Relaxed surfaces of Ba3Cu23Li10 (P-3m1)

Miller indices refer to the conventional cell with roughly a = 5.0 Å, c = 24.9 Å. A slab's termination, or an adsorbate's site, needn't be the most stable one. Unless it was free, the lattice is the bulk crystal's, which may come from another functional.

A (11-21) slab (15 Ba, 115 Cu and 50 Li atoms), relaxed in r2SCAN+rVV10 with the first 66 atoms held:
180
Lattice="8.8212 0 0 4.4106 24.2974 0 0 0 28.3062" pbc="T T F"
Li 10.291 10.777 11.869
Cu 4.411 11.215 11.915
Li 7.351 11.652 11.961
Cu 2.199 1.118 12.121
Cu 6.61 1.115 12.141
Cu 2.926 13.085 12.112
Li 10.291 15.238 12.339
Li 4.411 15.264 12.342
Ba 7.351 15.256 12.341
Cu 3.683 4.875 12.514
Cu 8.094 4.872 12.54
Cu 11.777 17.422 12.569
Li 7.351 18.888 12.723
Cu 10.291 19.299 12.767
Li 4.411 19.699 12.809
Cu 3.668 9.21 12.997
Cu 8.079 9.213 12.971
Cu 8.81 21.179 12.965
Ba 4.411 23.23 13.181
Cu 7.351 23.214 13.179
Cu 10.291 23.246 13.183
Cu 4.422 0.983 13.397
Cu 5.153 12.95 13.391
Cu 9.564 12.953 13.365
Li 8.821 2.464 13.553
Cu 2.94 2.864 13.595
Li 5.881 3.274 13.639
Cu 1.455 4.74 13.793
Cu 5.138 17.29 13.822
Cu 9.549 17.287 13.848
Li 2.94 6.925 14.023
Ba 5.881 6.906 14.021
Li 8.821 6.898 14.02
Cu 6.622 21.047 14.221
Cu 11.032 21.045 14.241
Cu 10.306 9.078 14.25
Li 5.881 10.51 14.401
Cu 8.821 10.948 14.447
Li 2.94 11.385 14.493
Cu 7.336 12.818 14.644
Cu 2.199 0.849 14.673
Cu 6.61 0.851 14.653
Ba 2.94 14.989 14.873
Li 5.881 14.971 14.871
Li 8.821 14.997 14.874
Cu 8.094 4.608 15.046
Cu 3.683 4.606 15.073
Cu 7.366 17.155 15.101
Li 11.762 18.621 15.256
Cu 5.881 19.032 15.299
Li 8.821 19.432 15.341
Cu 3.668 8.946 15.504
Cu 8.079 8.943 15.529
Cu 4.399 20.912 15.497
Cu 11.762 22.947 15.712
Cu 5.881 22.979 15.715
Ba 8.821 22.963 15.713
Cu 8.833 0.716 15.93
Cu 5.153 12.686 15.898
Cu 9.564 12.683 15.923
Li 4.411 2.197 16.086
Cu 7.351 2.597 16.128
Li 1.47 3.007 16.171
Cu 5.865 4.473 16.325
Cu 5.138 17.02 16.381
Cu 9.549 17.023 16.354
Li 10.439 11.655 7.301
Ba 4.437 23.248 7.623
Ba 3.507 7.339 7.771
Li 8.456 6.433 7.878
Cu 7.587 23.521 8.158
Cu 10.168 23.507 8.248
Cu 3.855 10.56 8.335
Li 8.451 16.68 8.316
Cu 8.825 21.349 8.318
Cu 4.444 1.323 8.488
Cu 8.6 9.029 8.46
Cu 5.002 12.597 8.672
Li 8.93 2.888 8.755
Cu 3.071 3.262 8.82
Cu 9.006 13.817 8.755
Li 6.352 14.944 8.85
Li 5.817 3.794 8.886
Cu 1.505 5.037 9.07
Cu 5.629 17.442 9.116
Cu 9.666 19.031 9.107
Cu 1.835 9.789 9.246
Li 6.24 10.385 9.165
Ba 2.905 15.576 9.262
Cu 10.954 21.295 9.338
Cu 6.648 21.524 9.301
Cu 8.931 11.418 9.353
Cu 2.168 1.199 9.529
Cu 6.659 1.245 9.561
Li 2.771 12.11 9.823
Cu 7.124 12.857 9.828
Cu 8.082 5.044 10.036
Li 6.78 7.438 10.038
Cu 3.732 5.082 10.132
Cu 7.625 17.921 10.255
Li 11.98 19.07 10.317
Cu 5.872 19.519 10.344
Cu 4.389 21.381 10.431
Cu 11.859 23.392 10.385
Cu 3.867 9.432 10.461
Cu 5.741 23.461 10.474
Cu 8.072 9.63 10.659
Li 8.624 20.19 10.724
Ba 8.816 23.505 10.701
Cu 8.827 1.172 10.772
Cu 5.043 13.272 10.914
Cu 9.502 13.14 10.968
Li 4.446 2.649 11.082
Cu 7.35 3.068 11.06
Li 1.484 3.498 11.213
Ba 10.044 7.27 11.151
Cu 9.763 17.626 11.18
Cu 5.908 5.024 11.252
Li 4.432 7.175 11.292
Cu 5.147 17.547 11.433
Cu 11.064 21.315 11.746
Cu 5.926 9.338 11.781
Cu 6.559 21.34 11.771
Ba 1.602 6.548 16.611
Cu 6.602 20.879 16.731
Li 7.296 6.581 16.793
Cu 5.914 8.75 16.777
Li 10.313 10.147 16.84
Cu 11.073 20.857 16.773
Li 7.382 11.096 16.917
Cu 4.421 10.613 16.977
Cu 2.209 0.491 17.134
Cu 2.946 12.504 17.096
Cu 6.662 0.541 17.185
Ba 7.257 14.657 17.529
Cu 11.785 16.873 17.549
Cu 8.045 4.359 17.578
Cu 3.772 4.563 17.586
Li 7.374 18.363 17.625
Li 10.365 14.677 17.797
Cu 10.295 18.788 17.803
Li 4.407 19.26 17.819
Cu 8.105 8.61 17.925
Cu 8.861 20.743 18.003
Cu 3.766 8.541 18.051
Cu 2.917 2.477 18.228
Li 5.834 2.973 18.177
Li 9.041 1.922 18.338
Cu 9.613 12.367 18.284
Li 4.015 14.478 18.296
Cu 4.513 0.636 18.437
Cu 5.236 12.317 18.372
Li 5.337 6.479 18.463
Cu 7.571 22.768 18.499
Cu 10.145 22.823 18.483
Ba 4.401 22.869 18.646
Cu 5.191 16.656 18.734
Cu 1.368 4.261 18.791
Cu 9.397 16.774 18.763
Cu 10.344 8.428 19.037
Cu 6.684 20.549 19.075
Cu 2.814 6.267 19.199
Li 6.064 9.833 19.169
Cu 8.955 10.347 19.246
Li 2.891 10.983 19.234
Cu 11.008 20.553 19.222
Cu 7.423 12.188 19.354
Cu 2.399 0.576 19.527
Cu 6.642 1.229 19.486
Li 8.698 6.317 19.649
Cu 7.793 3.425 19.726
Cu 7.355 16.532 19.943
Cu 6.025 18.495 19.931
Li 8.631 19.187 20.104
Li 9.077 14.136 20.322
Li 5.887 14.146 20.489
Li 3.514 8.18 20.605
Ba 11.747 17.318 20.618
Ba 3.959 3.464 20.8
Li 4.595 20.368 20.809

A (11-25) slab (15 Ba, 115 Cu and 50 Li atoms), relaxed in r2SCAN+rVV10 with the first 75 atoms held:
180
Lattice="8.8212 0 0 4.4106 27.3129 0 0 0 28.495" pbc="T T F"
Li 1.47 4.364 12.035
Cu 5.153 7.016 11.979
Cu 9.564 7.004 12.002
Cu 4.422 20.827 12.075
Cu 4.411 4.753 12.24
Li 7.351 5.142 12.445
Cu 8.81 15.992 12.406
Cu 3.668 2.49 12.502
Cu 8.079 2.502 12.479
Li 4.411 27.277 12.595
Li 7.351 27.3 12.608
Ba 10.291 27.284 12.599
Cu 8.094 24.757 12.722
Cu 12.504 24.77 12.698
Li 8.821 22.145 12.769
Cu 7.366 11.462 12.897
Cu 11.762 22.501 12.957
Cu 2.926 6.417 13.117
Li 5.881 22.866 13.149
Cu 6.61 20.239 13.193
Cu 11.021 20.229 13.211
Ba 4.411 17.816 13.367
Cu 7.351 17.802 13.359
Cu 10.291 17.831 13.375
Cu 6.622 15.403 13.523
Cu 11.032 15.394 13.541
Cu 1.485 1.903 13.617
Li 2.94 12.767 13.585
Cu 5.881 13.132 13.777
Cu 10.276 24.17 13.836
Cu 5.138 10.863 14.036
Cu 9.549 10.875 14.012
Li 8.821 13.488 13.964
Li 1.47 8.332 14.126
Ba 7.351 8.349 14.135
Li 4.411 8.356 14.139
Cu 9.564 5.829 14.232
Li 5.881 3.177 14.288
Cu 5.153 5.817 14.255
Cu 8.833 19.64 14.328
Cu 8.821 3.566 14.493
Cu 3.668 1.315 14.732
Li 2.94 3.955 14.698
Cu 4.399 14.805 14.659
Cu 8.079 1.303 14.755
Li 8.821 26.09 14.848
Ba 5.881 26.097 14.852
Li 11.762 26.113 14.86
Li 4.411 20.958 15.022
Cu 8.094 23.583 14.951
Cu 12.504 23.57 14.975
Cu 2.956 10.275 15.15
Cu 7.351 21.313 15.21
Cu 7.336 5.23 15.37
Cu 11.021 19.052 15.446
Li 10.291 21.679 15.402
Cu 6.61 19.042 15.464
Cu 2.94 16.615 15.612
Cu 5.881 16.644 15.627
Ba 8.821 16.629 15.62
Li 7.351 11.58 15.837
Cu 6.622 14.207 15.794
Cu 11.032 14.216 15.776
Cu 5.896 0.716 15.87
Cu 10.291 11.945 16.03
Cu 5.865 22.983 16.089
Li 4.411 12.301 16.217
Cu 5.138 9.688 16.265
Cu 9.549 9.676 16.288
Li 5.881 7.145 16.379
Ba 2.94 7.162 16.388
Li 8.821 7.169 16.391
Li 1.47 1.99 16.541
Cu 5.153 4.642 16.485
Cu 9.564 4.63 16.508
Cu 8.831 18.243 8.21
Ba 4.395 20.052 8.189
Ba 7.35 10.363 8.556
Cu 7.449 20.114 8.839
Cu 7.326 13.529 8.89
Cu 10.183 20.127 8.948
Cu 6.683 22.401 8.883
Li 10.495 10.81 8.989
Li 3.038 14.914 9.197
Cu 6.672 17.698 9.153
Cu 10.979 17.726 9.162
Li 4.362 10.863 9.291
Cu 5.898 15.371 9.423
Cu 1.482 4.123 9.548
Li 8.769 15.739 9.471
Cu 9.465 12.991 9.707
Ba 1.483 1.014 9.752
Li 4.599 1.236 9.838
Cu 5.127 13.158 9.761
Li 5.969 5.347 9.887
Cu 9.453 8.202 9.851
Cu 5.203 8.262 9.905
Li 7.245 1.309 10.003
Cu 8.838 21.895 9.96
Cu 8.799 5.869 10.069
Cu 4.402 17.137 10.119
Li 2.891 6.273 10.224
Cu 3.634 3.553 10.35
Cu 8.087 3.646 10.415
Cu 2.922 12.582 10.649
Li 4.532 23.226 10.578
Cu 8.011 25.975 10.618
Cu 12.542 26.047 10.656
Cu 7.35 23.634 10.793
Cu 7.321 7.576 10.893
Cu 3.103 19.078 10.93
Cu 5.729 19.083 10.936
Cu 11.055 21.369 10.929
Cu 6.562 21.359 10.987
Li 10.229 24.006 10.951
Ba 8.824 18.977 11.147
Cu 5.878 3.048 11.346
Cu 6.611 16.573 11.34
Cu 11.053 16.568 11.284
Li 7.344 13.805 11.396
Cu 10.298 14.305 11.532
Li 8.7 9.749 11.578
Cu 5.858 25.334 11.64
Li 5.982 9.69 11.657
Ba 2.901 9.559 11.757
Cu 5.12 11.993 11.815
Li 4.392 14.658 11.805
Cu 9.561 12.04 11.888
Cu 4.414 18.385 16.593
Cu 4.365 2.41 16.724
Li 7.329 2.875 16.884
Cu 8.816 13.658 16.875
Cu 12.406 27.293 16.941
Cu 3.712 0.143 16.985
Cu 3.684 22.488 17.115
Cu 8.096 22.473 17.148
Cu 4.512 24.839 17.118
Li 8.829 19.824 17.151
Cu 7.37 9.129 17.345
Cu 11.832 20.14 17.422
Li 7.138 24.809 17.412
Li 5.91 20.543 17.514
Cu 11.05 17.827 17.646
Cu 6.579 17.869 17.623
Ba 10.284 24.819 17.555
Cu 2.934 4.131 17.658
Cu 5.848 26.946 17.834
Cu 6.737 13.039 17.854
Cu 10.89 13.125 17.943
Li 3.023 10.457 18.043
Cu 10.15 15.47 17.963
Cu 5.893 10.887 18.137
Cu 7.544 15.366 18.074
Cu 10.334 21.803 18.245
Cu 9.507 8.421 18.334
Cu 5.219 8.513 18.363
Li 8.745 11.296 18.389
Ba 4.412 15.247 18.376
Li 5.819 0.997 18.635
Cu 0.715 3.562 18.599
Cu 5.161 3.61 18.635
Cu 8.856 17.427 18.631
Li 5.721 22.989 18.65
Cu 8.807 1.335 18.699
Li 1.608 5.888 19.04
Li 2.797 1.816 19.066
Cu 7.786 26.419 19.138
Li 4.243 5.942 19.166
Ba 7.354 6.088 19.2
Cu 3.763 21.447 19.268
Cu 8.22 21.495 19.292
Cu 7.308 2.98 19.43
Li 4.644 18.897 19.379
Cu 7.4 19.272 19.411
Li 10.208 19.491 19.557
Cu 6.789 16.979 19.775
Cu 5.993 21.095 20.123
Li 7.99 23.884 20.177
Ba 4.56 25.953 20.292
Li 10.621 22.226 20.716
